Relaxed structures from a DFT study of a Si dangling bond (backed by two N and one O) near the interface of Si2N2O on Si(001)

They can include metastable forms and reference structures, such as a clean host or a free molecule. Learned potentials proposed many of the starting structures, and made any amorphous part.

A reaction's end (H8N50O25Si161), relaxed in r2SCAN:
244
Lattice="11.5491 0 0 0 11.5491 0 -0.0578 0.2343 28.0609" pbc="T T T"
O 7.286 7.4 0.081
N 11.303 0.225 0.208
N 3.508 3.393 0.367
Si 9.513 3.937 0.704
Si 6.519 11.476 0.684
Si 1.389 7.867 0.842
Si 1.377 0.387 0.905
Si 5.823 7.423 0.871
Si 9.672 0.106 1.013
Si 5.121 3.69 0.958
Si 10.488 7.83 0.97
Si 2.084 4.101 1.131
Si 5.903 9.556 1.995
Si 1.888 9.861 2.045
Si 5.812 1.79 2.134
Si 9.65 5.888 2.077
Si 9.518 2.089 2.249
Si 5.665 5.625 2.311
Si 1.963 6.069 2.32
Si 9.728 9.67 2.251
Si 1.664 2.152 2.403
Si 3.897 9.761 3.358
Si 3.794 1.935 3.491
Si 7.71 5.784 3.507
Si 7.724 9.584 3.515
Si 7.625 1.997 3.603
Si 11.518 5.809 3.572
Si 0.074 9.77 3.608
Si 11.356 2.069 3.737
Si 3.834 5.933 3.701
Si 3.82 0.048 4.871
Si 3.822 3.891 4.881
Si 7.702 3.919 4.94
Si 7.685 7.708 4.916
Si 11.536 7.786 4.909
Si 3.867 7.908 4.91
Si 7.681 11.558 4.876
Si 11.502 0.095 5.003
Si 11.487 3.978 5.036
Si 5.751 0.07 6.24
Si 1.918 0.075 6.285
Si 1.923 3.899 6.279
Si 5.744 3.948 6.25
Si 1.924 7.795 6.266
Si 5.767 7.81 6.297
Si 9.608 7.764 6.294
Si 9.562 11.594 6.314
Si 9.57 3.939 6.356
Si 1.916 1.996 7.649
Si 5.758 2.015 7.601
Si 1.934 5.838 7.61
Si 5.731 5.852 7.637
Si 9.585 1.989 7.663
Si 9.587 5.854 7.691
Si 1.894 9.706 7.651
Si 5.76 9.735 7.654
Si 9.578 9.686 7.681
Si 3.844 2.028 8.986
Si 7.655 2.017 9.005
Si 11.528 1.995 8.998
Si 0.008 5.812 8.984
Si 3.817 5.827 9.012
Si 7.646 5.845 9.024
Si 3.827 9.724 9.012
Si 7.655 9.733 9.046
Si 11.529 9.699 9.02
Si 0.001 7.731 10.325
Si 3.821 7.765 10.328
Si -0.017 0.096 10.368
Si 3.834 0.134 10.36
Si 7.657 0.13 10.4
Si -0.011 3.903 10.391
Si 3.812 3.911 10.41
Si 7.656 3.912 10.406
Si 7.639 7.776 10.352
Si 9.605 7.739 11.633
Si 9.609 0.114 11.723
Si 1.914 0.171 11.722
Si 5.716 7.735 11.704
Si 1.916 7.768 11.694
Si 5.724 0.137 11.766
Si 1.889 3.904 11.809
Si 5.728 3.89 11.785
Si 9.605 3.901 11.756
Si 9.614 9.666 12.945
Si 5.692 9.686 12.98
Si 1.903 9.751 12.953
Si 5.739 5.823 13.11
Si 1.918 5.878 13.111
Si 9.566 5.868 13.051
Si 5.716 2.019 13.249
Si 9.649 1.99 13.171
Si 1.887 2.005 13.259
Si 7.658 9.555 14.206
Si 3.772 9.708 14.334
Si -0.008 9.837 14.271
Si 11.485 6.002 14.379
Si 7.726 1.943 14.523
Si 3.847 5.808 14.512
Si 7.668 5.781 14.463
Si 3.788 1.999 14.707
Si 11.509 2.049 14.68
Si 7.645 11.377 15.602
Si 3.769 7.816 15.717
Si 7.587 7.754 15.724
Si -0.029 8.009 15.657
Si -0.006 4.198 15.834
Si 7.812 3.89 15.896
Si 3.796 11.453 15.902
Si 11.423 11.506 15.93
Si 3.811 4.011 16.096
Si 9.547 8.224 16.894
Si 5.834 10.698 16.911
Si 1.844 7.886 17.073
Si 5.642 8.177 17.059
Si 5.905 3.668 17.242
Si 1.818 11.129 17.23
Si 9.356 11.12 17.166
Si 9.729 4.415 17.306
Si 1.79 4.66 17.308
O 9.284 0.995 18.025
N 1.675 6.318 18.017
N 1.883 9.475 17.973
N 9.086 9.587 18.046
N 6.104 2.196 18.283
H 10.062 3.348 18.273
Si 9.745 6.574 18.439
O 5.31 7.253 18.421
O 1.467 3.533 18.481
N 1.93 0.693 18.567
N 6.335 4.69 18.638
Si 6.141 0.499 18.747
N 8.234 7.149 19.065
Si 1.733 2.231 19.388
Si 5.508 5.97 19.416
Si 8.857 1.439 19.511
Si 6.672 3.264 19.526
Si 8.27 8.842 19.457
N 10.991 7.032 19.635
N 4.824 11.215 19.634
Si 3.293 0.372 19.695
Si 1.092 6.557 19.665
Si 1.587 9.481 19.664
N 7.482 0.486 19.904
N 3.381 2.075 19.923
H 7.9 6.669 19.896
O 6.798 9.404 19.916
N 8.274 3.006 20.002
N 4.112 5.123 19.985
O 0.006 9.659 19.995
N 2.063 7.939 20.31
O 10.138 1.126 20.461
N 2.383 10.718 20.603
Si 4.13 3.409 20.661
Si 10.792 8.395 20.692
N 1.333 5.305 20.76
O 6.267 6.472 20.823
Si 5.511 10.02 20.759
N 0.837 2.464 20.931
O 5.723 3.121 20.857
N 9.173 8.76 20.935
Si 2.995 5.448 21.223
N 4.714 8.585 21.381
Si 7.481 0.341 21.62
Si 10.902 1.995 21.601
Si 8.484 3.24 21.717
Si 3.076 8.1 21.736
Si 1.331 3.901 21.781
O 10.101 3.412 21.855
N 3.052 3.863 21.87
N 6.012 11.142 22.022
Si 5.881 7.442 22.096
H 7.763 4.426 22.152
O 11.475 8.235 22.163
Si 2.486 10.753 22.26
N 8.707 10.959 22.32
N 8.084 1.752 22.527
N 3.038 6.579 22.468
Si 8.618 9.281 22.469
O 3.602 0.251 22.622
N 7.111 8.48 22.743
N 2.638 9.224 22.916
N 10.885 1.241 23.188
Si 5.104 0.344 23.255
Si 9.163 0.652 23.418
N 5.168 2.067 23.391
H 6.064 2.535 23.439
N 0.806 4.283 23.433
N 5.359 6.382 23.438
O 1.286 11.066 23.439
H 6.725 8.809 23.631
Si 10.966 8.065 23.694
O 7.917 6.001 23.84
N 10.479 6.479 23.873
N 9.631 9.106 23.909
N 2.215 2.127 23.984
Si 3.741 6.07 23.984
Si 0.876 1.056 24.053
Si 3.914 2.687 24.336
N 3.477 4.393 24.444
Si 11.342 5.158 24.434
Si 1.839 9.544 24.364
Si 6.494 5.946 24.593
Si 1.892 3.711 24.654
Si 9.181 5.91 24.803
N 0.707 8.356 24.78
N 5.279 11.37 24.85
N 8.502 11.55 24.906
N 9.918 4.356 25.018
O 6.503 4.454 25.232
N 3.177 7.058 25.286
Si 9.16 10.014 25.303
H 5.022 10.441 25.275
H 2.536 10.173 25.472
O 0.645 0.659 25.595
O 6.411 7.093 25.738
Si 1.526 7.194 25.836
N 0.694 5.695 25.859
N 4.136 2.169 25.99
Si 5.389 1.009 26.078
N 6.867 1.961 26.109
O 8.886 6.682 26.201
O 8.057 9.181 26.154
N 9.809 1.727 26.293
N 1.624 3.331 26.321
O 10.401 10.48 26.265
Si 8.249 0.987 26.366
Si 9.794 3.429 26.442
O 4.438 9.336 26.366
Si 10.962 0.454 26.597
Si 6.881 3.618 26.602
Si 7.649 7.684 26.594
Si 3.728 8.006 26.719
Si 2.932 2.513 27.157
Si 0.806 4.542 27.235
N 8.393 3.875 27.342
N 2.004 7.921 27.306
O 5.403 0.245 27.509
O 5.827 4.219 27.629
H 9.984 8.176 27.629
N 10.814 4.018 27.679
O 2.376 1.095 27.785
O 4.532 7.247 27.939
N 8.13 0.305 28.002

A reaction's end (H8N50O25Si161), relaxed in r2SCAN:
244
Lattice="11.5491 0 0 0 11.5491 0 -0.0578 0.2343 28.0609" pbc="T T T"
O 7.31 7.414 0.083
N 11.341 0.217 0.175
N 3.526 3.351 0.375
Si 9.525 3.93 0.722
Si 6.545 11.466 0.664
Si 1.402 0.348 0.887
Si 5.867 7.395 0.904
Si 1.347 7.793 0.914
Si 9.71 0.1 0.982
Si 5.13 3.659 0.977
Si 10.466 7.803 0.998
Si 2.102 4.053 1.144
Si 5.91 9.548 1.991
Si 1.893 9.822 2.042
Si 5.828 1.76 2.137
Si 9.649 5.863 2.106
Si 9.542 2.067 2.244
Si 9.738 9.671 2.245
Si 5.676 5.593 2.334
Si 1.682 2.103 2.404
Si 1.958 6.005 2.364
Si 3.902 9.738 3.357
Si 3.809 1.908 3.494
Si 7.715 5.762 3.532
Si 7.734 9.576 3.511
Si 7.646 1.972 3.598
Si 11.511 5.776 3.603
Si 0.079 9.748 3.609
Si 11.372 2.041 3.738
Si 3.844 5.913 3.72
Si 3.833 3.865 4.888
Si 7.71 3.889 4.948
Si 7.691 7.699 4.919
Si -0.008 7.768 4.917
Si 3.874 7.894 4.918
Si 7.689 11.541 4.88
Si 3.827 11.573 4.875
Si 11.51 0.071 5.007
Si 11.492 3.942 5.051
Si 5.758 0.052 6.243
Si 1.925 0.057 6.289
Si 1.932 3.88 6.285
Si 5.752 3.926 6.258
Si 9.612 7.749 6.299
Si 1.93 7.782 6.272
Si 5.775 7.798 6.302
Si 9.569 11.574 6.318
Si 9.574 3.912 6.366
Si 5.762 1.996 7.607
Si 1.94 5.823 7.611
Si 5.737 5.836 7.637
Si 1.922 1.979 7.653
Si 9.587 1.966 7.671
Si 9.591 5.836 7.691
Si 1.899 9.692 7.657
Si 5.765 9.721 7.66
Si 9.582 9.671 7.687
Si -0.017 1.981 9
Si 3.847 2.014 8.991
Si 7.657 2 9.01
Si 0.013 5.8 8.983
Si 3.823 5.816 9.011
Si 7.651 5.832 9.025
Si -0.017 9.687 9.023
Si 3.832 9.713 9.017
Si 7.659 9.72 9.051
Si 0.004 7.72 10.323
Si 3.824 7.753 10.329
Si 3.835 0.123 10.365
Si 7.658 0.116 10.405
Si -0.009 3.892 10.39
Si 3.814 3.901 10.409
Si 7.659 3.9 10.406
Si 7.641 7.764 10.354
Si -0.016 11.634 10.371
Si 9.609 7.731 11.632
Si 9.61 0.106 11.724
Si 1.914 0.164 11.724
Si 5.718 7.727 11.705
Si 1.917 7.76 11.692
Si 5.725 0.129 11.769
Si 1.89 3.898 11.808
Si 5.73 3.883 11.784
Si 9.608 3.894 11.755
Si 9.617 9.658 12.944
Si 9.567 5.861 13.05
Si 1.902 9.743 12.952
Si 5.691 9.68 12.981
Si 5.739 5.816 13.109
Si 1.917 5.872 13.109
Si 5.715 2.015 13.247
Si 9.649 1.984 13.17
Si 1.885 2 13.257
Si 7.66 9.552 14.203
Si 3.769 9.706 14.333
Si -0.008 9.833 14.271
Si 11.484 5.998 14.378
Si 7.725 1.945 14.519
Si 3.844 5.806 14.506
Si 7.669 5.78 14.461
Si 3.785 1.996 14.702
Si 11.507 2.047 14.679
Si 7.648 11.379 15.591
Si 3.764 7.813 15.711
Si 7.583 7.755 15.721
Si 11.514 8.005 15.655
Si -0.013 4.195 15.835
Si 7.809 3.893 15.894
Si 3.792 11.454 15.9
Si 11.425 11.505 15.927
Si 3.798 4.01 16.085
Si 9.539 8.23 16.89
Si 5.836 10.704 16.897
Si 1.839 7.883 17.068
Si 5.636 8.185 17.052
Si 5.889 3.68 17.223
Si 1.816 11.131 17.235
Si 9.357 11.131 17.159
Si 9.722 4.424 17.307
Si 1.781 4.654 17.309
O 9.293 1.012 18.01
N 1.666 6.313 18.006
N 1.886 9.473 17.959
N 9.081 9.599 18.034
N 6.085 2.208 18.261
H 10.064 3.359 18.274
Si 9.738 6.587 18.441
O 5.299 7.273 18.417
O 1.463 3.528 18.483
N 1.923 0.693 18.575
N 6.309 4.706 18.619
Si 6.145 0.512 18.726
N 8.23 7.166 19.072
Si 1.715 2.229 19.404
Si 5.489 5.985 19.409
Si 8.853 1.467 19.491
Si 6.646 3.278 19.503
Si 8.268 8.864 19.455
N 10.989 7.044 19.623
N 4.835 11.238 19.607
Si 3.293 0.369 19.697
Si 1.089 6.56 19.657
Si 1.615 9.482 19.659
N 7.49 0.497 19.878
N 3.361 2.076 19.947
H 7.892 6.69 19.903
O 6.789 9.409 19.92
N 8.247 3.029 19.969
N 4.096 5.139 19.979
O 0.035 9.665 19.994
N 2.074 7.926 20.284
O 10.123 1.177 20.458
N 2.452 10.68 20.59
Si 4.114 3.423 20.659
Si 10.802 8.41 20.683
Si 5.494 10.043 20.745
O 5.708 3.133 20.839
N 1.331 5.317 20.761
O 6.242 6.493 20.818
N 0.814 2.49 20.941
N 9.189 8.81 20.918
Si 2.989 5.477 21.224
N 4.7 8.62 21.405
Si 7.486 0.363 21.596
Si 10.857 2.069 21.606
Si 8.441 3.28 21.684
Si 3.043 8.139 21.736
O 10.054 3.496 21.802
Si 1.336 3.914 21.783
N 3.057 3.893 21.882
N 6.016 11.166 21.992
H 7.701 4.457 22.114
Si 5.878 7.479 22.085
O 11.465 8.197 22.149
Si 2.409 10.775 22.271
N 8.707 10.999 22.329
N 8.043 1.791 22.499
N 3.037 6.608 22.473
Si 8.645 9.316 22.459
O 3.6 0.192 22.684
N 7.142 8.484 22.731
N 2.502 9.226 22.898
O 1.126 11.343 23.049
Si 5.107 0.372 23.208
N 10.785 1.407 23.227
Si 9.144 0.724 23.411
N 5.131 2.093 23.369
H 6.028 2.562 23.407
N 0.797 4.294 23.421
N 5.357 6.428 23.449
Si 11.006 8.071 23.696
H 6.826 8.71 23.674
O 7.905 6.029 23.848
N 10.469 6.489 23.89
N 9.66 9.125 23.9
Si 0.848 1.107 23.956
N 2.2 2.194 23.983
Si 3.744 6.09 23.971
Si 3.867 2.703 24.309
Si 11.312 5.141 24.403
N 3.467 4.438 24.479
Si 6.489 5.999 24.607
Si 2.124 9.36 24.578
Si 1.871 3.764 24.692
Si 9.173 5.923 24.803
N 0.745 8.259 24.787
N 5.394 11.424 24.81
N 8.516 11.582 24.907
N 9.893 4.363 25.023
H 5.55 10.467 25.096
O 6.499 4.526 25.281
N 3.186 7.125 25.298
Si 9.19 10.044 25.282
O 0.645 0.655 25.5
O 6.41 7.191 25.723
N 0.744 5.586 25.822
Si 1.475 7.125 25.839
N 4.149 2.159 25.963
Si 5.441 1.058 26.055
N 6.904 2.007 26.114
O 8.077 9.213 26.147
O 8.878 6.687 26.21
H 3.709 9.975 26.242
N 9.836 1.743 26.317
O 10.413 10.49 26.267
Si 8.28 1.01 26.366
N 1.639 3.279 26.351
Si 9.799 3.442 26.451
Si 11.006 0.461 26.551
Si 6.899 3.657 26.622
Si 7.674 7.717 26.596
Si 3.624 7.873 26.841
O 4.27 9.361 26.756
Si 2.955 2.469 27.152
Si 0.825 4.488 27.255
N 8.407 3.896 27.365
N 1.959 7.749 27.373
O 5.456 0.232 27.458
H 10.006 8.14 27.642
N 10.819 4.03 27.691
O 5.838 4.225 27.659
O 2.428 1.038 27.783
O 4.602 7.19 27.926
N 8.15 0.305 27.996

A reaction's end (H8N50O25Si161), relaxed in r2SCAN:
244
Lattice="11.5491 0 0 0 11.5491 0 -0.0578 0.2343 28.0609" pbc="T T T"
O 7.256 7.458 0.076
N 11.267 0.218 0.256
N 3.482 3.407 0.378
Si 9.49 3.929 0.695
Si 5.762 7.739 0.738
Si 6.501 11.519 0.699
Si 1.347 0.387 0.934
Si 5.091 3.764 0.934
Si 1.317 7.843 0.865
Si 10.431 7.848 0.982
Si 9.635 0.115 1.063
Si 2.035 4.102 1.125
Si 1.869 9.851 2.043
Si 5.784 1.862 2.112
Si 5.498 5.815 2.119
Si 9.584 5.9 2.052
Si 5.918 9.675 2.091
Si 9.493 2.109 2.266
Si 1.876 6.057 2.341
Si 9.707 9.681 2.286
Si 1.651 2.163 2.408
Si 7.58 5.871 3.39
Si 3.866 9.789 3.381
Si 3.781 1.957 3.485
Si 7.59 2.03 3.599
Si 11.433 5.817 3.578
Si 7.732 9.632 3.578
Si 0.061 9.778 3.621
Si 11.337 2.075 3.74
Si 3.777 5.972 3.67
Si 3.798 0.079 4.88
Si 7.665 0.06 4.904
Si 3.803 3.925 4.857
Si 7.624 3.996 4.869
Si 7.647 7.719 4.91
Si 11.507 7.792 4.915
Si 3.835 7.926 4.913
Si 11.487 0.107 5.011
Si 11.451 3.989 5.034
Si 5.712 3.973 6.239
Si 1.901 0.097 6.294
Si 5.728 0.088 6.25
Si 9.55 0.072 6.326
Si 1.902 3.927 6.262
Si 9.507 3.976 6.31
Si 1.898 7.809 6.271
Si 5.738 7.822 6.297
Si 9.575 7.774 6.29
Si 1.901 2.025 7.642
Si 5.738 2.038 7.595
Si 9.556 2.029 7.644
Si 1.922 5.851 7.612
Si 5.71 5.865 7.637
Si 9.568 5.864 7.683
Si 1.879 9.721 7.653
Si 5.741 9.746 7.656
Si 9.557 9.7 7.678
Si 3.828 2.043 8.984
Si 7.637 2.026 8.997
Si 11.507 2.022 8.981
Si -0.006 5.818 8.978
Si 3.805 5.835 9.017
Si 7.632 5.851 9.019
Si 3.812 9.732 9.016
Si 7.639 9.739 9.046
Si 11.512 9.708 9.017
Si -0.003 7.737 10.321
Si 3.817 7.772 10.333
Si 7.633 7.779 10.35
Si 3.826 0.145 10.357
Si 7.647 0.138 10.394
Si 11.519 0.114 10.354
Si -0.016 3.913 10.392
Si 3.806 3.917 10.414
Si 7.648 3.915 10.4
Si 9.603 7.736 11.628
Si 9.601 0.118 11.716
Si 1.906 0.176 11.716
Si 9.598 3.898 11.749
Si 5.717 7.737 11.707
Si 1.913 7.765 11.696
Si 5.719 0.141 11.764
Si 1.886 3.904 11.812
Si 5.727 3.888 11.785
Si 9.619 9.665 12.934
Si 1.909 9.752 12.949
Si 9.566 5.86 13.044
Si 5.703 9.691 12.982
Si 5.745 5.82 13.107
Si 1.926 5.871 13.117
Si 9.65 1.989 13.168
Si 1.894 2.003 13.263
Si 5.721 2.017 13.252
Si 7.674 9.563 14.21
Si 3.784 9.697 14.332
Si -0.004 9.821 14.262
Si 11.484 5.975 14.371
Si 7.734 1.947 14.528
Si 3.864 5.785 14.515
Si 7.674 5.781 14.461
Si 3.801 1.989 14.715
Si 11.513 2.035 14.677
Si 11.512 7.98 15.634
Si 7.68 11.384 15.612
Si 3.784 7.795 15.706
Si 7.592 7.755 15.719
Si 0.012 4.175 15.836
Si 7.831 3.899 15.9
Si 3.82 11.436 15.905
Si 11.439 11.487 15.919
Si 3.849 3.992 16.116
Si 9.551 8.216 16.891
Si 5.871 10.692 16.912
Si 1.84 7.836 17.032
Si 5.651 8.161 17.065
Si 1.832 11.094 17.214
Si 9.393 11.117 17.189
Si 5.958 3.655 17.284
Si 9.748 4.413 17.305
Si 1.814 4.623 17.312
N 1.883 9.417 17.905
N 1.68 6.283 17.997
N 9.102 9.577 18.046
O 9.387 0.976 18.074
N 6.2 2.185 18.305
H 10.05 3.343 18.275
Si 9.762 6.572 18.439
O 5.326 7.222 18.416
N 1.963 0.666 18.545
O 1.502 3.496 18.479
Si 6.252 0.488 18.75
N 6.377 4.672 18.684
N 8.251 7.138 19.071
Si 1.746 2.192 19.406
Si 5.52 5.954 19.438
Si 8.284 8.832 19.467
Si 3.381 0.344 19.603
Si 8.954 1.392 19.574
Si 6.738 3.245 19.576
N 11.015 7.037 19.611
Si 1.676 9.409 19.607
N 4.938 11.244 19.606
Si 1.108 6.533 19.654
N 7.576 0.432 19.916
N 3.408 2.044 19.919
H 7.916 6.657 19.902
O 6.796 9.348 19.933
N 4.12 5.115 20.004
O 0.11 9.642 20.007
N 8.342 2.96 20.064
N 2.103 7.875 20.295
N 2.651 10.547 20.425
O 10.191 1.017 20.554
Si 4.141 3.394 20.663
Si 10.84 8.399 20.684
N 1.329 5.298 20.766
O 6.262 6.477 20.841
Si 5.509 10.006 20.76
N 0.81 2.473 20.893
O 5.74 3.106 20.873
N 9.217 8.774 20.923
Si 2.989 5.453 21.24
N 4.691 8.595 21.468
Si 7.533 0.294 21.636
Si 11.004 1.82 21.727
Si 1.313 3.875 21.747
Si 8.569 3.164 21.785
Si 3.015 8.135 21.8
N 3.042 3.848 21.859
O 10.175 3.252 21.976
N 6.058 11.108 22.012
Si 5.863 7.436 22.116
Si 2.453 10.803 22.06
H 7.878 4.374 22.215
O 11.475 8.168 22.159
O 1.172 11.724 22.292
N 8.72 10.909 22.382
N 3.01 6.581 22.511
Si 8.653 9.237 22.475
N 8.087 1.695 22.575
O 3.661 11.657 22.643
N 7.138 8.437 22.745
N 2.412 9.324 22.871
Si 5.139 0.303 23.221
N 10.859 1.125 23.387
N 5.193 2.014 23.417
H 6.079 2.502 23.405
N 0.802 4.191 23.433
Si 9.174 0.608 23.481
N 5.341 6.359 23.464
H 6.767 8.796 23.626
Si 11.031 8.045 23.711
Si 1.036 0.619 23.917
O 7.926 6.015 23.864
N 10.513 6.45 23.89
N 9.661 9.057 23.928
Si 3.719 5.998 24.002
N 2.268 1.966 24.052
Si 3.914 2.606 24.338
N 3.453 4.305 24.436
Si 11.334 5.083 24.413
Si 1.865 9.699 24.473
Si 1.875 3.545 24.611
Si 6.496 5.932 24.597
Si 9.201 5.901 24.808
N 0.757 8.344 24.811
N 5.339 11.355 24.841
N 9.888 4.321 25.011
N 8.465 11.498 24.957
H 5.115 10.418 25.145
O 6.515 4.433 25.222
Si 9.181 9.982 25.298
N 3.163 6.947 25.351
O 3.08 9.588 25.658
O 0.698 0.758 25.763
Si 1.447 7.11 25.817
O 6.419 7.081 25.755
N 0.625 5.639 25.87
N 4.157 2.132 26.035
Si 5.397 0.974 26.094
N 6.85 1.935 26.158
O 8.901 6.644 26.233
O 8.086 9.153 26.168
O 10.44 10.485 26.24
H 1.52 0.797 26.333
N 9.772 1.703 26.319
N 1.626 3.306 26.321
Si 8.224 0.947 26.385
Si 9.763 3.41 26.437
Si 3.414 8.211 26.525
Si 6.862 3.607 26.599
Si 7.676 7.657 26.598
Si 10.898 0.455 26.654
Si 2.951 2.55 27.159
Si 0.779 4.501 27.218
N 8.368 3.863 27.348
N 1.918 7.811 27.34
O 5.413 11.655 27.482
O 5.794 4.244 27.594
H 9.948 8.234 27.64
O 4.657 8.314 27.551
O 2.312 1.089 27.731
N 10.791 3.975 27.681
N 8.111 0.295 28.04

A reaction's end (H8N50O25Si161), relaxed in r2SCAN:
244
Lattice="11.5491 0 0 0 11.5491 0 -0.0578 0.2343 28.0609" pbc="T T T"
O 7.269 7.471 0.081
N 11.28 0.226 0.247
N 3.475 3.396 0.356
Si 9.489 3.935 0.701
Si 6.511 11.51 0.697
Si 5.775 7.736 0.751
Si 1.353 0.378 0.933
Si 5.074 3.753 0.915
Si 1.323 7.837 0.878
Si 9.659 0.116 1.042
Si 10.436 7.848 0.988
Si 2.043 4.08 1.125
Si 5.779 1.858 2.101
Si 5.498 5.802 2.114
Si 9.584 5.902 2.059
Si 5.92 9.674 2.1
Si 1.866 9.847 2.053
Si 9.495 2.104 2.261
Si 1.876 6.04 2.339
Si 9.714 9.688 2.283
Si 1.639 2.149 2.419
Si 7.578 5.867 3.391
Si 3.864 9.785 3.384
Si 3.776 1.954 3.482
Si 7.587 2.027 3.589
Si 11.435 5.814 3.582
Si 7.74 9.633 3.578
Si 0.062 9.773 3.628
Si 11.329 2.081 3.749
Si 3.779 5.968 3.668
Si 3.799 0.078 4.88
Si 7.665 0.061 4.902
Si 3.804 3.92 4.855
Si 7.623 3.99 4.867
Si 7.647 7.718 4.909
Si 11.506 7.789 4.92
Si 3.837 7.921 4.913
Si 11.486 0.108 5.012
Si 11.446 3.99 5.043
Si 5.712 3.97 6.239
Si 1.901 0.096 6.293
Si 5.729 0.086 6.25
Si 9.549 0.071 6.327
Si 1.902 3.926 6.262
Si 9.502 3.976 6.316
Si 1.899 7.806 6.272
Si 5.739 7.819 6.298
Si 9.574 7.769 6.293
Si 1.903 2.024 7.642
Si 5.739 2.037 7.596
Si 9.554 2.027 7.647
Si 1.923 5.849 7.613
Si 5.712 5.863 7.638
Si 9.564 5.863 7.688
Si 1.879 9.721 7.652
Si 5.741 9.745 7.656
Si 9.555 9.698 7.678
Si 3.829 2.042 8.985
Si 7.636 2.025 9
Si 11.508 2.022 8.981
Si -0.006 5.817 8.978
Si 3.806 5.835 9.018
Si 7.629 5.85 9.025
Si 3.813 9.731 9.016
Si 7.638 9.737 9.048
Si 11.512 9.707 9.015
Si -0.003 7.737 10.319
Si 3.818 7.772 10.334
Si 3.827 0.144 10.359
Si 7.647 0.136 10.396
Si 11.52 0.113 10.353
Si -0.016 3.912 10.392
Si 3.808 3.917 10.415
Si 7.647 3.913 10.404
Si 7.631 7.779 10.355
Si 9.604 7.736 11.628
Si 9.603 0.116 11.716
Si 1.906 0.175 11.716
Si 5.715 7.738 11.712
Si 1.913 7.766 11.696
Si 5.719 0.14 11.767
Si 1.887 3.903 11.812
Si 5.727 3.888 11.79
Si 9.599 3.898 11.75
Si 9.622 9.663 12.935
Si 9.567 5.86 13.043
Si 5.702 9.691 12.989
Si 1.91 9.752 12.951
Si 5.745 5.82 13.112
Si 1.926 5.872 13.116
Si 9.651 1.988 13.168
Si 1.894 2.002 13.262
Si 5.72 2.016 13.256
Si 7.677 9.562 14.21
Si 3.78 9.697 14.34
Si -0.002 9.82 14.264
Si 11.485 5.972 14.371
Si 7.737 1.949 14.528
Si 3.86 5.786 14.517
Si 7.677 5.785 14.461
Si 3.797 1.985 14.717
Si 11.514 2.035 14.677
Si 11.514 7.977 15.634
Si 7.683 11.384 15.609
Si 3.784 7.794 15.714
Si 7.597 7.757 15.725
Si 0.012 4.174 15.838
Si 7.836 3.903 15.898
Si 3.814 11.437 15.917
Si 11.438 11.489 15.922
Si 3.843 3.99 16.113
Si 9.558 8.219 16.895
Si 5.874 10.694 16.906
Si 1.838 7.826 17.036
Si 5.655 8.166 17.066
Si 1.821 11.09 17.23
Si 9.394 11.124 17.189
Si 5.954 3.664 17.267
Si 9.753 4.418 17.311
Si 1.812 4.612 17.318
N 1.865 9.408 17.92
N 1.683 6.274 18.005
O 9.383 0.988 18.071
N 9.121 9.583 18.056
N 6.195 2.192 18.29
H 10.057 3.35 18.285
Si 9.776 6.579 18.445
O 5.332 7.239 18.427
O 1.491 3.486 18.488
N 1.943 0.649 18.58
Si 6.257 0.495 18.736
N 6.369 4.681 18.669
N 8.268 7.143 19.085
Si 1.734 2.189 19.424
Si 5.522 5.96 19.436
Si 8.306 8.837 19.475
Si 3.391 0.346 19.599
Si 8.941 1.422 19.563
Si 6.725 3.255 19.557
N 11.039 7.061 19.615
Si 1.703 9.395 19.62
N 4.949 11.249 19.597
Si 1.123 6.526 19.662
N 7.575 0.448 19.91
N 3.399 2.042 19.927
H 7.928 6.661 19.912
O 6.82 9.356 19.945
N 4.124 5.117 20.001
N 8.323 2.984 20.057
O 0.153 9.674 20.095
N 2.124 7.864 20.308
N 2.705 10.521 20.429
O 10.187 1.088 20.547
Si 4.143 3.394 20.661
Si 10.86 8.398 20.708
N 1.338 5.295 20.777
O 6.272 6.471 20.841
Si 5.522 10.004 20.752
N 0.808 2.483 20.928
O 5.738 3.1 20.859
N 9.239 8.78 20.934
Si 3.002 5.45 21.243
N 4.712 8.586 21.464
Si 7.529 0.301 21.629
Si 10.944 1.939 21.728
Si 8.508 3.191 21.783
Si 1.336 3.881 21.776
Si 3.046 8.108 21.809
N 3.059 3.849 21.866
O 10.116 3.342 21.983
H 0.383 11.125 21.958
N 6.046 11.117 22.005
Si 5.884 7.427 22.125
Si 2.565 10.739 22.066
H 7.78 4.378 22.21
O 11.5 8.186 22.185
O 1.176 11.617 22.232
N 8.723 10.917 22.365
N 3.027 6.567 22.52
Si 8.665 9.243 22.486
N 8.085 1.703 22.564
O 3.642 11.725 22.643
N 7.158 8.428 22.754
N 2.469 9.303 22.9
Si 5.148 0.325 23.223
N 10.879 1.116 23.306
N 5.194 2.033 23.414
N 0.803 4.193 23.441
Si 9.178 0.614 23.471
H 6.085 2.508 23.468
N 5.354 6.353 23.47
Si 11.042 8.055 23.738
H 6.82 8.728 23.67
O 7.937 6.013 23.872
N 10.523 6.462 23.904
N 9.682 9.083 23.931
N 2.264 1.974 24.01
Si 3.732 5.989 24.02
Si 1.03 0.657 24.109
Si 3.912 2.603 24.352
N 3.449 4.3 24.446
Si 11.342 5.092 24.427
Si 1.891 9.705 24.507
Si 1.869 3.539 24.63
Si 6.508 5.92 24.606
Si 9.211 5.905 24.821
N 0.776 8.354 24.826
N 5.351 11.358 24.827
N 8.483 11.513 24.947
N 9.898 4.329 25.019
H 5.199 10.404 25.121
O 6.522 4.417 25.214
Si 9.193 9.998 25.315
N 3.179 6.95 25.357
O 0.66 0.771 25.706
O 3.105 9.587 25.671
Si 1.466 7.107 25.832
O 6.426 7.066 25.765
N 0.647 5.634 25.874
N 4.143 2.105 26.03
Si 5.396 0.963 26.102
O 8.068 9.155 26.137
N 6.849 1.929 26.164
O 8.911 6.657 26.238
N 9.774 1.712 26.337
N 1.614 3.283 26.326
O 10.422 10.485 26.282
Si 8.239 0.954 26.394
Si 9.767 3.41 26.447
Si 3.43 8.21 26.541
Si 10.96 0.471 26.625
Si 6.865 3.6 26.603
Si 7.68 7.663 26.602
Si 2.917 2.477 27.165
Si 0.787 4.487 27.226
N 8.367 3.875 27.35
N 1.934 7.808 27.351
O 5.43 11.627 27.474
O 5.788 4.244 27.582
H 9.951 8.233 27.646
O 4.675 8.311 27.558
N 10.789 3.994 27.686
O 2.392 1.071 27.846
N 8.117 0.287 28.04
